Relaxed surfaces of Y3BiO6 (R-3)

Miller indices refer to the conventional cell with roughly a = 9.8 Å, c = 11.6 Å. A slab's termination, or an adsorbate's site, needn't be the most stable one. Unless it was free, the lattice is the bulk crystal's, which may come from another functional.

A (0001) slab (12 Bi, 72 O and 36 Y atoms), relaxed in r2SCAN+rVV10:
120
Lattice="9.6585 0 0 0 16.7289 0 0 0 26.7535" pbc="T T F"
Bi 9.622 0.096 7.401
O 7.92 0.21 8.574
O 2.156 5.335 8.59
O 0.841 1.413 8.707
O 0.632 15.352 8.688
O 8.052 3.979 8.883
O 8.913 7.805 8.915
Y 5.585 0.402 9.038
O 3.717 12.52 9.009
O 6.509 13.822 8.979
O 3.979 15.594 8.974
O 5.799 9.832 9.145
Y 2.337 3.325 9.165
Y 1.623 13.169 9.19
Y 7.024 11.587 9.27
O 3.64 1.483 9.402
Bi 9.545 5.774 9.431
O 9.037 12.903 9.425
O 5.461 6.62 9.492
O 2.86 8.696 9.619
Y 8.608 2.23 9.95
Y 8.19 14.905 9.926
O 6.345 2.28 10.01
Y 6.284 4.688 9.97
Y 3.327 6.593 9.99
Y 6.988 8.153 9.988
Y 2.249 16.525 10.001
Y 0.751 8.979 10.073
Y 3.924 10.52 10.111
O 1.595 11.173 10.175
Bi 4.784 13.961 10.191
O 8.398 10.142 10.291
O 3.998 4.185 10.394
O 0.781 3.407 10.624
O 6.321 16.058 10.7
O 7.801 5.976 10.877
O 1.078 6.966 10.943
O 2.073 14.365 10.878
O 5.811 11.926 10.988
Bi 9.455 11.686 11.441
Bi 4.635 2.397 11.464
O 1.907 0.485 12.066
O 8.591 14.992 12.108
O 8.612 1.733 12.198
O 3.591 6.766 12.251
O 6.923 8.209 12.278
O 3.944 10.364 12.376
O 5.924 4.067 12.469
O 0.599 9.537 12.51
Y 0.964 3.192 12.764
Y 6.351 15.913 12.867
Y 7.456 6.061 13.01
Y 1.464 7.309 13.057
Y 2.415 14.137 13.054
O 3.188 2.944 13.158
O 7.956 11.536 13.237
Y 5.69 11.736 13.177
O 1 12.472 13.305
O 4.109 15.545 13.25
Bi 0 0 13.377
O 8.658 4.257 13.449
Bi 4.829 8.364 13.377
O 5.549 1.184 13.503
O 1.703 5.193 13.516
Y 3.968 4.993 13.576
O 6.471 13.785 13.596
Y 7.243 2.592 13.7
Y 8.194 9.42 13.696
Y 2.203 10.668 13.743
Y 3.308 0.816 13.887
Y 8.694 13.537 13.99
O 9.059 7.192 14.244
O 3.734 12.662 14.284
O 5.715 6.365 14.377
O 2.735 8.52 14.475
O 6.068 9.963 14.502
O 1.068 1.737 14.645
O 1.046 14.996 14.556
O 7.751 16.244 14.687
Bi 0.203 5.043 15.313
Bi 5.023 14.332 15.29
O 3.847 4.803 15.766
O 8.58 9.763 15.811
O 7.585 2.364 15.875
O 1.858 10.752 15.877
O 3.338 0.671 16.054
O 8.878 13.322 16.129
O 5.66 12.544 16.36
O 1.261 6.587 16.462
Bi 4.875 2.768 16.562
O 8.063 5.556 16.578
Y 5.734 6.209 16.643
Y 8.908 7.75 16.681
O 3.313 14.449 16.743
Y 7.41 0.204 16.752
Y 1.468 1.824 16.828
Y 2.671 8.576 16.766
Y 6.332 10.136 16.764
Y 3.375 12.041 16.784
Y 1.051 14.499 16.804
O 6.798 8.033 17.134
O 0.622 3.826 17.329
O 4.197 10.109 17.261
Bi 0.113 10.955 17.323
O 6.019 15.246 17.352
Y 2.634 5.142 17.484
Y 8.035 3.56 17.563
O 3.86 6.897 17.609
Y 7.321 13.404 17.588
O 5.941 4.209 17.745
Y 4.074 16.327 17.716
O 5.679 1.135 17.78
O 3.149 2.907 17.774
O 0.745 8.924 17.839
O 1.607 12.75 17.871
O 8.817 15.316 18.047
O 9.027 1.377 18.066
O 7.503 11.394 18.164
O 1.739 16.519 18.179
Bi 0.036 16.633 19.353

A (11-20) slab (12 Bi, 72 O and 36 Y atoms), relaxed in r2SCAN+rVV10 with the first 44 atoms held:
120
Lattice="9.4551 0 0 0.4111 13.5098 0 0 0 29.7877" pbc="T T F"
Bi 4.728 0 12.479
Bi 0.103 3.377 12.479
Bi 4.933 6.755 12.479
Bi 0.308 10.132 12.479
O 4.386 2.209 13.122
O 4.591 8.964 13.122
O 0.303 5.562 13.349
O 0.509 12.317 13.349
Y 7.978 0.368 13.386
Y 8.183 7.123 13.386
O 2.863 6.598 13.528
O 3.068 13.352 13.528
O 7.648 2.673 13.674
O 7.854 9.428 13.674
Y 5.761 3.807 13.943
Y 5.967 10.562 13.943
O 6.347 6.013 14.171
O 6.552 12.768 14.171
O 1.123 2.864 14.545
O 1.329 9.619 14.545
Y 2.973 1.68 14.85
Y 1.96 5.075 14.937
Y 3.179 8.435 14.85
Y 2.166 11.83 14.937
O 3.81 3.89 15.243
O 4.015 10.645 15.243
O 8.042 0.742 15.616
O 8.247 7.497 15.616
Y 8.627 2.948 15.844
Y 8.833 9.703 15.844
O 6.74 4.082 16.113
O 6.945 10.836 16.113
O 2.07 0.157 16.26
O 2.276 6.912 16.26
O 4.63 1.193 16.438
Y 6.411 6.387 16.402
O 4.836 7.948 16.438
Y 6.616 13.142 16.402
O 0.548 4.546 16.665
O 0.753 11.301 16.665
Bi 0 0 17.308
Bi 4.83 3.377 17.308
Bi 0.206 6.755 17.308
Bi 5.036 10.132 17.308
Bi 9.262 0.173 7.454
Bi 9.468 6.928 7.454
O 9.369 2.011 8.347
O 9.575 8.766 8.347
O 1.581 5.97 8.517
O 1.786 12.724 8.517
Y 3.285 0.453 8.782
O 8.096 6.415 8.839
Y 3.49 7.208 8.782
O 8.301 13.169 8.839
O 2.921 2.642 8.878
O 3.127 9.397 8.878
O 5.079 5.952 9.003
O 5.285 12.707 9.003
Y 1.14 3.762 9.144
Y 1.345 10.517 9.144
O 5.939 2.825 9.888
O 6.145 9.58 9.888
Y 7.712 1.633 10.065
Y 6.664 5.008 10.061
Y 7.917 8.388 10.065
Y 6.87 11.763 10.061
O 8.645 3.758 10.392
O 8.851 10.513 10.392
O 3.094 0.811 10.873
Y 3.987 3.015 10.903
O 3.299 7.565 10.873
Y 4.193 9.77 10.903
O 2.036 4.28 11.106
O 2.242 11.035 11.106
O 6.838 0.104 11.462
O 7.044 6.859 11.462
O 9.353 1.207 11.703
Y 1.643 6.418 11.707
O 9.559 7.962 11.703
Y 1.849 13.173 11.707
O 5.271 4.574 11.896
O 5.476 11.329 11.896
O 9.07 2.239 17.904
O 4.946 5.509 17.93
O 9.276 8.994 17.904
O 5.151 12.264 17.93
Y 3.285 0.348 18.1
Y 3.491 7.103 18.1
O 7.543 6.549 18.294
O 7.748 13.304 18.294
O 2.86 2.578 18.718
O 3.065 9.333 18.718
Y 1.027 3.719 18.888
Y 1.233 10.474 18.888
O 1.899 5.86 19.133
O 2.104 12.615 19.133
O 5.863 3.081 19.467
O 6.068 9.836 19.467
Y 7.516 1.626 19.636
Y 7.721 8.381 19.636
Y 6.059 5.541 20.022
Y 6.265 12.296 20.022
O 4.228 0.439 20.115
O 4.434 7.194 20.115
O 9.155 2.767 20.546
O 9.36 9.522 20.546
Y 3.93 2.635 20.691
Y 4.136 9.39 20.691
O 7.077 0.172 21.043
O 7.282 6.927 21.043
Y 2.868 6.005 21.139
Y 3.073 12.76 21.139
O 1.956 3.962 21.202
O 2.161 10.717 21.202
O 4.537 4.653 21.341
O 4.743 11.408 21.341
O 2.231 1.298 21.917
O 2.436 8.053 21.917
Bi 0.754 2.694 22.291
Bi 0.96 9.449 22.291

A (21-34) slab (10 Bi, 60 O and 30 Y atoms), relaxed in r2SCAN+rVV10:
100
Lattice="6.758 0 0 0.2876 21.5049 0 0 0 25.0892" pbc="T T F"
O 6.143 11.487 7.538
Y 4.844 9.751 7.909
O 4.587 16.954 7.953
Bi 6.76 17.412 8.109
O 1.226 5.823 8.177
Bi 3.205 6.497 8.25
O 6.136 19.453 8.234
Y 0.563 13.081 8.268
O 2.882 8.924 8.38
O 4.111 21.288 8.393
O 6.497 2.231 8.472
O 2.722 13.384 8.516
Y 3.975 19.085 8.508
O 3.542 4.324 8.585
Y 2.982 15.655 8.686
Y 6.013 0.129 8.814
O 5.688 8.062 8.778
O 0.67 15.247 8.802
Y 1.37 3.656 8.888
O 2.143 17.78 9.016
Y 4.837 3.213 9.849
Y 0.227 6.849 9.914
O 4.561 10.584 9.944
O 6.149 13.053 10.121
O 6.63 4.534 10.201
O 2.702 6.814 10.34
Bi 6.793 10.73 10.345
Y 3.863 12.656 10.268
O 1.089 20.874 10.285
O 4.082 15.028 10.391
O 6.449 17.462 10.368
Bi 2.994 0.278 10.459
O 2.497 2.48 10.457
Y 2.933 9.17 10.565
O 3.771 19.353 10.645
O 5.215 1.052 10.698
Y 6.321 15.195 10.801
O 2.118 11.386 11.013
Y 1.541 18.735 10.982
O 0.765 8.755 11.115
O 4.277 4.068 11.931
O 5.829 6.655 11.959
Y 4.942 18.255 12.12
Y 6.747 0.417 12.189
Y 3.603 6.213 12.31
O 1.031 14.447 12.325
O 3.948 8.535 12.4
Bi 6.47 4.522 12.545
O 6.41 11.001 12.469
Bi 3.235 15.275 12.545
O 2.703 17.546 12.51
O 3.768 13.003 12.579
O 6.818 19.549 12.62
O 2.235 0.51 12.689
Y 2.58 2.832 12.78
O 5.44 16.102 12.764
Y 6.194 8.628 12.9
Y 1.528 12.295 12.97
O 0.354 2.39 13.131
O 1.906 4.977 13.158
O 5.418 0.29 13.974
Y 4.929 11.815 14.107
O 4.352 19.164 14.076
Y 6.908 15.355 14.288
O 0.968 7.992 14.391
O 2.7 11.196 14.444
Y 3.537 21.38 14.524
O 3.686 6.565 14.632
Bi 3.189 8.767 14.63
O 3.481 2.231 14.749
O 6.78 13.088 14.722
O 2.388 15.522 14.698
Bi 6.435 19.82 14.744
O 5.381 9.676 14.804
Y 2.608 17.894 14.821
O 6.311 4.511 14.889
O 0.322 17.496 14.968
O 1.91 19.966 15.146
Y 5.956 2.196 15.175
Y 1.345 5.832 15.24
O 4.327 12.769 16.073
Y 4.813 5.389 16.201
O 0.495 0.983 16.312
Y 0.169 8.915 16.275
O 5.801 15.303 16.287
Y 3.489 14.894 16.404
O 2.641 4.721 16.504
O 6.444 6.814 16.617
Y 2.495 11.465 16.581
O 3.749 17.166 16.574
O 3.301 0.121 16.709
O 2.359 9.262 16.696
Bi 2.978 2.548 16.839
Y 5.908 17.469 16.821
O 4.957 3.222 16.912
O 0.335 11.097 16.856
Bi 6.468 13.138 16.981
O 1.884 13.596 17.136
Y 1.626 20.799 17.18
O 0.327 19.062 17.551

A (12-32) slab (8 Bi, 48 O and 24 Y atoms), relaxed in r2SCAN+rVV10:
80
Lattice="9.4551 0 0 -0.2055 11.7862 0 0 0 25.9851" pbc="T T F"
O 0.803 4.471 7.607
Y 0.853 6.461 7.963
Y 7.797 0.37 8.42
O 8.866 10.311 8.496
O 6.081 1.627 8.636
O 2.574 0.974 8.691
Bi 4.233 11.694 8.688
Y 1.602 2.941 8.877
Bi 4.579 5.893 8.892
O 8.507 6.819 8.968
O 5.311 7.906 9.146
Y 7.312 8.738 9.186
O 6.199 4.609 9.284
O 2.945 10.05 9.324
O 9.355 1.352 9.446
O 6.355 10.738 9.446
O 2.173 6.674 9.529
O 3.422 3.859 9.648
Y 1.107 11.167 9.725
Y 8.098 4.907 10.174
Y 5.316 2.813 10.321
O 0.666 4.014 10.607
Y 3.172 8.341 10.639
O 4.686 0.512 10.825
O 4.429 6.211 11.037
O 1.112 9.527 11.32
O 7.356 8.806 11.356
O 7.254 3.163 11.499
Y 2.529 4.978 11.463
Y 6.094 10.736 11.615
Bi 9.205 1.96 11.709
Bi 0.024 7.715 11.692
O 1.567 0.432 11.789
O 7.707 5.899 12.037
O 4.645 9.091 12.059
O 3.984 3.101 12.285
O 2.047 7.025 12.395
Y 5.975 7.236 12.384
O 7.956 11.774 12.392
Y 3.475 0.872 12.76
Y 0.431 10.656 13.225
Y 7.386 4.292 13.601
O 1.858 4.504 13.59
O 5.199 11.541 13.593
O -0.079 8.427 13.7
O 8.715 2.437 13.926
O 5.653 5.63 13.948
O 2.339 11.096 14.196
Bi 3.882 3.813 14.294
Bi 4.156 9.568 14.276
Y 7.267 0.792 14.37
Y 1.376 6.551 14.522
O 6.106 8.365 14.487
O 6.004 2.722 14.629
O 2.794 2.001 14.665
O 8.931 5.317 14.948
O 8.674 11.016 15.16
Y 0.733 3.188 15.346
O 3.239 7.514 15.378
Y 8.045 8.715 15.664
Y 5.262 6.621 15.811
Y 2.799 0.361 16.26
O 0.484 7.67 16.337
O 7.006 0.79 16.539
O 1.733 4.855 16.456
O 4.005 10.176 16.539
O 0.961 1.478 16.661
O 7.162 6.919 16.701
Y 6.049 2.79 16.799
O 8.05 3.622 16.839
O 4.854 4.709 17.017
Bi 8.781 5.635 17.093
Y 2.304 8.587 17.108
O 7.279 9.901 17.35
O 1.332 10.554 17.294
Bi 8.922 11.62 17.297
O 4.495 1.217 17.489
Y 5.564 11.158 17.565
Y 3.052 5.067 18.022
O 3.103 7.057 18.378

A (10-10) slab (8 Bi, 48 O and 24 Y atoms), relaxed in r2SCAN+rVV10:
80
Lattice="9.6585 0 0 0 11.4535 0 0 0 26.5445" pbc="T T F"
O 0.706 1.06 8.068
O 8.613 9.152 8.184
O 8.979 4.744 8.314
Y 1.049 9.302 8.434
Y 8.851 2.518 8.63
Y 8.28 6.916 8.708
O 0.805 7.215 8.738
O 6.668 2.508 8.925
Bi 4.984 3.908 8.875
Bi 4.882 9.302 9.179
O 2.877 10.529 9.278
Y 2.29 1.246 9.444
O 3.198 5.144 9.479
Y 1.043 5.207 9.72
O 6.641 8.186 9.877
O 4.149 2.378 10.137
Y 8.045 10.09 10.099
O 0.794 2.974 10.159
O 8.253 0.819 10.309
O 0.538 9.631 10.454
O 5.754 4.829 10.571
O 5.751 10.704 10.551
O 8.685 6.127 10.696
Y 6.224 1.535 10.842
O 3.937 8.365 10.802
Y 3.96 6.082 11.278
O 2.266 0.775 11.628
Y 2.425 10.06 11.58
O 1.744 6.108 11.777
Bi 9.563 1.798 11.927
Bi 0.047 7.681 12
Y 7.315 5.184 12.131
O 7.698 2.977 12.157
O 7.993 9.337 12.201
Y 5.812 8.915 12.324
O 5.764 6.773 12.603
Y 3.311 2.428 12.731
O 5.386 1.517 12.975
O 3.643 4.593 13.049
O 3.823 9.683 13.244
O 1.006 9.406 13.301
O 1.186 3.043 13.496
O 9.101 6.119 13.57
Y 1.518 5.208 13.813
O 8.724 0.863 13.941
Y 8.676 10.174 14.221
O 6.495 9.752 14.343
Y 7.172 2.451 14.413
O 6.79 4.659 14.387
Bi 4.782 11.408 14.544
Bi 4.924 5.837 14.618
O 3.085 1.528 14.767
O 2.563 6.861 14.917
Y 2.404 9.029 14.965
Y 0.869 1.554 15.266
Y 8.264 6.101 15.702
O 0.892 10.724 15.742
O 5.803 1.509 15.848
O 8.734 2.807 15.973
O 8.736 8.385 15.993
O 4.291 9.459 16.09
O 6.234 6.816 16.235
O 4.035 4.661 16.386
O 0.68 5.257 16.407
Y 6.442 8.999 16.445
O 7.847 10.903 16.667
Y 3.787 2.429 16.825
O 1.631 2.491 17.065
Y 2.54 6.389 17.1
O 1.952 8.56 17.266
Bi 9.605 9.787 17.365
O 7.82 5.128 17.619
Bi 9.504 3.728 17.669
O 4.024 0.421 17.807
Y 6.208 0.72 17.836
Y 5.637 5.118 17.915
Y 3.78 9.787 18.111
O 5.509 2.892 18.231
O 5.875 9.937 18.36
O 4.123 6.576 18.477

A (14-50) slab (12 Bi, 72 O and 36 Y atoms), relaxed in r2SCAN+rVV10 with the first 40 atoms held:
120
Lattice="11.4535 0 0 3.8178 14.7535 0 0 0 25.2121" pbc="T T F"
O 9.215 3.285 11.301
O 6.057 4.991 11.39
Y 12.864 7.35 11.384
Y 6.225 9.74 11.516
O 12.236 11.636 11.487
O 3.036 3.005 11.552
O 10.671 7.577 11.629
Y 10.043 11.311 11.561
O 6.057 11.994 11.604
Bi 7.636 13.7 11.693
Bi 13.362 13.7 11.693
O 5.397 0.652 11.783
Y 1.41 1.335 11.825
O 12.236 5.069 11.758
O 8.418 9.641 11.835
O 10.671 1.01 11.899
Y 5.228 2.906 11.871
Y 10.043 5.295 12.003
O 5.397 7.655 11.997
O 13.692 9.361 12.086
O 9.215 12.769 13.126
Y 9.046 2.081 13.209
O 6.057 14.475 13.215
Y 2.407 4.47 13.341
O 8.418 6.367 13.313
Y 6.225 6.042 13.387
O 2.239 6.725 13.429
O 14.489 12.49 13.378
O 6.854 2.308 13.454
Bi 3.818 8.431 13.519
Bi 9.545 8.431 13.519
O 5.397 10.136 13.608
O 12.236 14.553 13.583
O 4.6 4.372 13.66
O 10.671 10.494 13.725
Y 12.864 10.82 13.651
Y 5.228 12.391 13.696
Y 6.225 0.026 13.828
O 1.579 2.386 13.822
O 9.874 4.092 13.912
O 6.242 13.453 7.8
O 2.726 2.588 7.959
Bi 11.359 9.698 7.956
O 10.788 13.567 8.004
O 10.881 0.298 8.131
Y 4.806 2.612 8.112
O 12.482 5.552 8.067
O 4.617 7.592 8.063
O 10.054 7.702 8.071
Y 10.39 5.588 8.181
Y 2.564 7.091 8.193
Bi 5.947 9.402 8.177
O 12.864 11.253 8.25
Y 8.378 12.956 8.186
Y 1.663 0.684 8.323
Y 12.996 13.472 8.289
O 9.422 3.562 8.422
O 4.652 0.452 8.454
O 4.508 4.571 8.922
O 7.128 11.137 8.963
O 12.834 8.642 9.157
Y 10.167 1.795 9.63
Bi 2.183 4.016 9.638
Y 5.294 12.457 9.561
O 6.877 8.226 9.664
O 10.297 10.081 9.66
O 4.622 10.151 9.729
Y 6.425 0.146 9.764
O 0.793 2.281 9.842
O 6.301 2.399 9.788
Bi 7.766 4.146 9.818
O 8.62 0.153 9.906
O 14.522 12.656 9.917
O 9.236 5.915 10.027
Y 5.187 6.497 10.02
Y 9.128 8.2 10.042
Y 13.796 10.581 10.138
O 3.014 6.589 10.185
O 9.204 12.906 10.217
O 5.793 14.533 10.305
O 5.66 7.598 14.907
O 4.622 0.788 15.027
O 13.703 9.224 14.995
Y 9.111 11.549 15.075
Y 2.449 0.879 15.192
O 9.853 1.462 15.186
Y 13.779 13.93 15.17
O 10.469 7.224 15.306
O 8.385 9.474 15.295
Bi 11.323 3.231 15.394
O 1.335 4.978 15.424
O 6.842 5.096 15.37
Y 12.664 7.23 15.448
O 6.831 11.98 15.483
O 4.576 13.905 15.548
Bi 5.453 3.361 15.574
Y 8.922 5.582 15.582
O 12.61 12.049 15.552
Y 6.16 9.673 15.652
O 10.073 13.488 16.055
O 4.325 10.993 16.249
O 3.128 2.806 16.29
O 9.667 3.815 16.79
O 2.984 6.925 16.759
Y 5.973 6.693 16.889
Y 9.911 8.658 16.923
Y 5.072 0.286 17.019
Y 8.699 1.789 17.031
Y 3.075 9.175 17.026
O 10.043 10.877 16.962
Bi 5.507 12.729 17.035
O 6.607 1.825 17.145
Y 2.829 4.764 17.1
O 8.208 7.079 17.081
O 12.853 14.428 17.141
O 6.836 14.538 17.15
O 12.119 8.564 17.208
O 4.91 4.788 17.253
Bi 11.548 12.433 17.256
O 5.212 8.677 17.412

A (10-11) slab (8 Bi, 48 O and 24 Y atoms), relaxed in r2SCAN+rVV10:
80
Lattice="6.758 0 0 0.2876 13.513 0 0 0 28.8098" pbc="T T F"
Bi 4.031 10.029 7.916
O 5.905 11.169 8.302
Y 5.18 13.233 8.341
Y 4.791 6.301 8.398
O 6.112 4.724 8.471
O 3.291 12.028 8.476
O 6.35 1.217 8.578
O 5.433 8.49 8.574
O 2.869 5.686 8.741
Y 0.383 3.137 9.369
Y 0.398 9.759 9.495
O 2.805 9.54 9.661
O 2.521 2.8 10.096
O 4.809 13.347 10.444
O 4.761 6.434 10.647
Y 2.96 4.971 10.735
Y 3.081 11.852 10.7
Bi 0.02 0.219 10.938
Bi 0.211 6.73 10.882
O 0.89 11.326 10.913
O 0.751 4.646 11.098
O 6.033 2.254 11.313
O 6.224 8.963 11.318
Y 3.979 8.395 11.405
Y 3.743 1.734 11.482
O 2.251 6.995 11.835
O 2.133 0.165 11.878
O 4.209 10.634 12.075
O 4.06 3.889 12.378
Y 6.418 10.739 12.683
Y 6.298 3.968 12.775
O 6.523 6.357 13.029
O 6.629 13.105 13.055
O 3.851 8.159 13.731
O 3.682 1.397 13.787
O 1.129 9.586 13.911
Y 1.483 0.578 13.995
O 1.055 2.847 13.998
Y 1.624 7.337 13.96
Bi 3.34 10.367 14.344
Bi 3.274 3.587 14.466
Y 4.99 6.616 14.849
O 5.559 11.106 14.812
Y 5.132 13.376 14.814
O 5.485 4.367 14.899
O 2.933 12.557 15.022
O 2.763 5.795 15.078
O 6.743 0.849 15.755
O 6.85 7.597 15.781
Y 0.316 9.986 16.035
Y 0.196 3.215 16.127
O 2.554 10.065 16.432
O 2.405 3.32 16.735
O 4.194 0.275 16.931
O 4.363 6.958 16.975
Y 2.871 12.22 17.328
Y 2.635 5.559 17.405
O 0.39 4.991 17.492
O 0.582 11.7 17.496
O 5.863 9.308 17.712
Bi 6.306 0.222 17.872
O 5.724 2.628 17.897
Bi 6.403 7.223 17.927
Y 3.533 2.101 18.11
Y 3.654 8.982 18.075
O 1.853 7.52 18.163
O 1.806 0.607 18.366
O 4.093 11.154 18.714
O 3.809 4.414 19.148
Y 6.217 4.195 19.315
Y 6.231 10.817 19.441
O 3.745 8.268 20.069
O 1.181 5.463 20.236
O 7.022 12.737 20.232
O 3.323 1.926 20.334
O 0.502 9.229 20.339
Y 1.823 7.652 20.412
Y 1.434 0.721 20.469
O 0.709 2.785 20.508
Bi 2.583 3.924 20.894

A (11-20) slab (20 Bi, 120 O and 60 Y atoms), relaxed in r2SCAN+rVV10 with the first 80 atoms held:
200
Lattice="9.4551 0 0 0.4111 13.5098 0 0 0 39.4461" pbc="T T F"
Y 1.96 5.075 14.937
Y 2.166 11.83 14.937
O 3.81 3.89 15.243
O 4.015 10.645 15.243
O 8.042 0.742 15.616
O 8.247 7.497 15.616
Y 8.627 2.948 15.844
Y 8.833 9.703 15.844
O 6.74 4.082 16.113
O 6.945 10.836 16.113
O 2.07 0.157 16.26
O 2.276 6.912 16.26
O 4.63 1.193 16.438
Y 6.411 6.387 16.402
O 4.836 7.948 16.438
Y 6.616 13.142 16.402
O 0.548 4.546 16.665
O 0.753 11.301 16.665
Bi 0 0 17.308
Bi 4.83 3.377 17.308
Bi 0.206 6.755 17.308
Bi 5.036 10.132 17.308
O 9.113 2.209 17.952
O 9.319 8.964 17.952
Y 3.25 0.368 18.215
O 5.031 5.562 18.179
Y 3.456 7.123 18.215
O 5.236 12.317 18.179
O 7.59 6.598 18.357
O 7.796 13.352 18.357
O 2.921 2.673 18.504
O 3.126 9.428 18.504
Y 1.034 3.807 18.773
Y 1.239 10.562 18.773
O 1.619 6.013 19
O 1.825 12.768 19
O 5.851 2.864 19.374
O 6.057 9.619 19.374
Y 7.701 1.68 19.679
Y 7.906 8.435 19.679
Y 6.688 5.075 19.767
Y 6.893 11.83 19.767
O 8.537 3.89 20.072
O 8.743 10.645 20.072
O 3.314 0.742 20.446
O 3.52 7.497 20.446
Y 3.899 2.948 20.674
Y 4.105 9.703 20.674
O 2.012 4.082 20.942
O 2.218 10.836 20.942
O 6.798 0.157 21.089
O 7.003 6.912 21.089
Y 1.683 6.387 21.231
Y 1.889 13.142 21.231
O 9.358 1.193 21.268
O 9.563 7.948 21.268
O 5.275 4.546 21.495
O 5.481 11.301 21.495
Bi 4.728 0 22.138
Bi 0.103 3.377 22.138
Bi 4.933 6.755 22.138
Bi 0.308 10.132 22.138
O 4.386 2.209 22.781
O 4.591 8.964 22.781
Y 7.978 0.368 23.045
O 0.303 5.562 23.008
Y 8.183 7.123 23.045
O 0.509 12.317 23.008
O 2.863 6.598 23.187
O 3.068 13.352 23.187
O 7.648 2.673 23.333
O 7.854 9.428 23.333
Y 5.761 3.807 23.602
Y 5.967 10.562 23.602
O 6.347 6.013 23.83
O 6.552 12.768 23.83
O 1.123 2.864 24.203
O 1.329 9.619 24.203
Y 2.973 1.68 24.509
Y 3.179 8.435 24.509
Bi 9.208 0.183 7.349
Bi 9.414 6.938 7.349
O 9.417 1.964 8.339
O 1.541 5.938 8.312
O 9.623 8.719 8.339
O 1.746 12.693 8.312
O 8.039 6.407 8.743
O 8.245 13.162 8.743
Y 3.157 0.493 8.83
O 2.964 2.684 8.799
Y 3.363 7.248 8.83
O 3.17 9.439 8.799
Y 1.164 3.789 9.096
Y 1.37 10.544 9.096
O 4.967 6.048 9.332
O 5.173 12.803 9.332
O 5.966 2.816 9.862
O 6.172 9.571 9.862
Y 7.738 1.612 10.031
Y 6.712 4.971 10.019
Y 7.944 8.367 10.031
Y 6.917 11.726 10.019
O 8.671 3.731 10.35
O 8.877 10.486 10.35
O 2.852 0.988 10.871
Y 3.979 3.076 10.859
O 3.057 7.743 10.871
Y 4.185 9.831 10.859
O 2.103 4.403 10.994
O 2.309 11.158 10.994
O 6.904 0.042 11.427
O 7.109 6.797 11.427
O 9.291 1.211 11.751
Y 1.615 6.424 11.808
O 9.497 7.966 11.751
Y 1.82 13.179 11.808
O 5.346 4.562 11.882
O 5.552 11.316 11.882
Bi 4.977 6.749 12.209
Bi 5.182 13.504 12.209
Bi 9.553 3.316 12.476
Bi 9.759 10.071 12.476
O 4.434 2.207 13.07
O 4.64 8.962 13.07
Y 7.911 0.367 13.417
Y 8.117 7.122 13.417
O 0.26 5.584 13.454
O 2.941 6.526 13.528
O 0.465 12.339 13.454
O 3.146 13.281 13.528
O 7.727 2.762 13.631
O 7.932 9.517 13.631
Y 5.724 3.838 13.92
Y 5.93 10.593 13.92
O 6.168 6.131 14.109
O 6.373 12.886 14.109
O 1.145 2.825 14.532
O 1.35 9.58 14.532
Y 3.045 1.652 14.8
Y 3.251 8.407 14.8
Y 1.921 5.1 24.641
Y 2.127 11.855 24.641
O 3.809 3.898 24.976
O 4.014 10.653 24.976
O 8.203 0.637 25.338
O 8.408 7.392 25.338
Y 8.671 2.939 25.523
Y 8.876 9.694 25.523
O 6.704 4.008 25.759
O 6.91 10.763 25.759
O 1.858 0.252 25.908
O 2.063 7.007 25.908
O 4.574 1.101 25.972
Y 6.379 6.348 26.03
O 4.779 7.856 25.972
Y 6.585 13.103 26.03
O 0.513 4.592 26.386
O 0.719 11.347 26.386
Bi 4.938 3.395 26.998
Bi 5.144 10.15 26.998
Bi 9.361 0.007 27.117
Bi 9.566 6.762 27.117
O 4.903 5.468 27.544
O 5.108 12.223 27.544
O 9.028 2.272 27.59
O 9.234 9.027 27.59
Y 3.252 0.361 27.708
Y 3.457 7.116 27.708
O 7.371 6.671 27.959
O 7.577 13.426 27.959
O 2.861 2.579 28.379
O 3.066 9.334 28.379
Y 1.051 3.726 28.566
Y 1.256 10.481 28.566
O 1.975 5.833 28.8
O 2.181 12.587 28.8
O 5.901 3.173 29.193
O 6.106 9.928 29.193
Y 7.498 1.675 29.352
Y 7.704 8.43 29.352
O 4.239 0.477 29.722
Y 6.049 5.592 29.694
O 4.445 7.232 29.722
Y 6.255 12.347 29.694
O 9.203 2.735 30.23
O 9.408 9.49 30.23
Y 3.929 2.672 30.349
Y 4.134 9.427 30.349
O 7.108 0.174 30.727
O 7.314 6.929 30.727
Y 2.885 6.04 30.796
Y 3.091 12.795 30.796
O 1.962 3.996 30.878
O 2.167 10.751 30.878
O 4.534 4.697 31.019
O 4.74 11.452 31.019
O 2.287 1.339 31.595
O 2.493 8.094 31.595
Bi 0.792 2.712 31.979
Bi 0.998 9.467 31.979
